Relaxed crystal structures

InMo6S8 (R-3), relaxed in r2SCAN:
{"group": "R-3", "cell": {"a": 9.405, "c": 10.905}, "sites": [["In", "3a", 0, 0, 0], ["Mo", "18f", 0.0159, 0.1726, 0.399], ["S", "6c", 0, 0, 0.2317], ["S", "18f", 0.0117, 0.3848, 0.2558]]}

LiMo6S8 (R-3), relaxed in r2SCAN:
{"group": "R-3", "cell": {"a": 9.334, "c": 10.873}, "sites": [["Li", "3a", 0, 0, 0], ["Mo", "18f", 0.0139, 0.1723, 0.3928], ["S", "6c", 0, 0, 0.2213], ["S", "18f", 0.0181, 0.3805, 0.2499]]}

LiMo6S8 (R-3), relaxed in PBEsol:
{"group": "R-3", "cell": {"a": 9.188, "c": 10.807}, "sites": [["Li", "3a", 0, 0, 0], ["Mo", "18f", 0.0162, 0.1768, 0.3918], ["S", "6c", 0, 0, 0.2216], ["S", "18f", 0.0151, 0.3811, 0.2496]]}

MoS4 (R-3), relaxed in r2SCAN:
{"group": "R-3", "cell": {"a": 5.58, "c": 40.66}, "sites": [["Mo", "3a", 0, 0, 0], ["Mo", "6c", 0, 0, 0.3334], ["S", "18f", 0.3338, 0.0003, 0.0381], ["S", "18f", 0.2067, 0.2207, 0.1234]]}

MoSe2S2 (R-3), relaxed in r2SCAN:
{"group": "R-3", "cell": {"a": 5.714, "c": 41.901}, "sites": [["Mo", "3a", 0, 0, 0], ["Mo", "6c", 0, 0, 0.3334], ["Se", "18f", 0.3338, 0.0003, 0.0404], ["S", "18f", 0.2018, 0.2165, 0.126]]}

MoSe2S2 (R-3), relaxed in r2SCAN:
{"group": "R-3", "cell": {"a": 5.549, "c": 41.079}, "sites": [["Mo", "3a", 0, 0, 0], ["Mo", "6c", 0, 0, 0.3334], ["S", "18f", 0.3339, 0.0001, 0.038], ["Se", "18f", 0.2464, 0.2481, 0.1204]]}
